Relaxed crystal structures

PdTlPb2 (P4/mmm), relaxed in r2SCAN:
{"group": "P4/mmm", "cell": {"a": 3.434, "c": 8.751}, "sites": [["Pd", "1a", 0, 0, 0], ["Tl", "1b", 0, 0, 0.5], ["Pb", "2h", 0.5, 0.5, 0.1928]]}

Li2PdTl (F-43m), relaxed in r2SCAN:
{"group": "F-43m", "cell": {"a": 6.431}, "sites": [["Tl", "4a", 0, 0, 0], ["Pd", "4c", 0.25, 0.25, 0.25], ["Li", "4b", 0.5, 0.5, 0.5], ["Li", "4d", 0.75, 0.75, 0.75]]}

YPd2Tl (Fm-3m), relaxed in r2SCAN:
{"group": "Fm-3m", "cell": {"a": 6.798}, "sites": [["Y", "4a", 0, 0, 0], ["Tl", "4b", 0.5, 0.5, 0.5], ["Pd", "8c", 0.25, 0.25, 0.25]]}

YPt2Tl (P63/mmc), relaxed in r2SCAN:
{"group": "P6_3/mmc", "cell": {"a": 4.621, "c": 8.965}, "sites": [["Y", "2c", "1/3", "2/3", 0.25], ["Tl", "2a", 0, 0, 0], ["Pt", "4f", "1/3", "2/3", 0.5946]]}

Y2PtTl (Fm-3m), relaxed in r2SCAN:
{"group": "Fm-3m", "cell": {"a": 7.261}, "sites": [["Pt", "4a", 0, 0, 0], ["Tl", "4b", 0.5, 0.5, 0.5], ["Y", "8c", 0.25, 0.25, 0.25]]}

Ca2PtTl (Fm-3m), relaxed in r2SCAN:
{"group": "Fm-3m", "cell": {"a": 7.28}, "sites": [["Pt", "4a", 0, 0, 0], ["Tl", "4b", 0.5, 0.5, 0.5], ["Ca", "8c", 0.25, 0.25, 0.25]]}

LaPt2Tl (P63/mmc), relaxed in r2SCAN:
{"group": "P6_3/mmc", "cell": {"a": 4.722, "c": 9.308}, "sites": [["La", "2c", "1/3", "2/3", 0.25], ["Tl", "2a", 0, 0, 0], ["Pt", "4f", "1/3", "2/3", 0.5932]]}

LaPt2Tl (Pmma), relaxed in r2SCAN:
{"group": "Pmma", "cell": {"a": 5.712, "b": 4.29, "c": 7.487}, "sites": [["La", "2e", 0.25, 0, 0.2459], ["Pt", "2b", 0, 0.5, 0], ["Pt", "2e", 0.25, 0, 0.8482], ["Tl", "2f", 0.25, 0.5, 0.6173]]}

YPt2Tl (Pmma), relaxed in r2SCAN:
{"group": "Pmma", "cell": {"a": 5.639, "b": 4.202, "c": 7.276}, "sites": [["Y", "2e", 0.25, 0, 0.2302], ["Pt", "2b", 0, 0.5, 0], ["Pt", "2e", 0.25, 0, 0.8389], ["Tl", "2f", 0.25, 0.5, 0.6004]]}

AcPt2Tl (Pmma), relaxed in r2SCAN:
{"group": "Pmma", "cell": {"a": 5.839, "b": 4.344, "c": 7.602}, "sites": [["Ac", "2e", 0.25, 0, 0.2521], ["Pt", "2b", 0, 0.5, 0], ["Pt", "2e", 0.25, 0, 0.8535], ["Tl", "2f", 0.25, 0.5, 0.6281]]}

AcPt2Tl (P63/mmc), relaxed in r2SCAN:
{"group": "P6_3/mmc", "cell": {"a": 4.763, "c": 9.701}, "sites": [["Ac", "2c", "1/3", "2/3", 0.25], ["Tl", "2a", 0, 0, 0], ["Pt", "4f", "1/3", "2/3", 0.5843]]}

Y2PtTl (P4/mmm), relaxed in r2SCAN:
{"group": "P4/mmm", "cell": {"a": 10.259, "c": 3.768}, "sites": [["Y", "1a", 0, 0, 0], ["Y", "1d", 0.5, 0.5, 0.5], ["Y", "2e", 0, 0.5, 0.5], ["Y", "4k", 0.2154, 0.2154, 0.5], ["Pt", "4l", 0.2848, 0, 0], ["Tl", "4n", 0.2489, 0.5, 0]]}

Gd2PtTl (P4/mmm), relaxed in r2SCAN:
{"group": "P4/mmm", "cell": {"a": 10.327, "c": 3.807}, "sites": [["Gd", "1a", 0, 0, 0], ["Gd", "1d", 0.5, 0.5, 0.5], ["Gd", "2e", 0, 0.5, 0.5], ["Gd", "4k", 0.2154, 0.2154, 0.5], ["Pt", "4l", 0.2859, 0, 0], ["Tl", "4n", 0.2501, 0.5, 0]]}

Y2TlAs (P63/mmc), relaxed in BEEF-vdW:
{"group": "P6_3/mmc", "cell": {"a": 4.012, "c": 16.19}, "sites": [["As", "2a", 0, 0, 0], ["Tl", "2d", "1/3", "2/3", 0.75], ["Y", "4f", "1/3", "2/3", 0.1033]]}

Y2PtTl (P21/m), relaxed in r2SCAN:
{"group": "P2_1/m", "cell": {"a": 6.21, "b": 4.562, "c": 7.524, "beta": 111.14}, "sites": [["Y", "2e", 0.1531, 0.25, 0.4062], ["Y", "2e", 0.7436, 0.25, 0.9345], ["Pt", "2e", 0.1359, 0.25, 0.7955], ["Tl", "2e", 0.5952, 0.25, 0.2977]]}

Y2PtTl (P4/mmm), relaxed in r2SCAN:
{"group": "P4/mmm", "cell": {"a": 3.541, "c": 7.718}, "sites": [["Y", "2g", 0, 0, 0.2176], ["Pt", "1c", 0.5, 0.5, 0], ["Tl", "1d", 0.5, 0.5, 0.5]]}
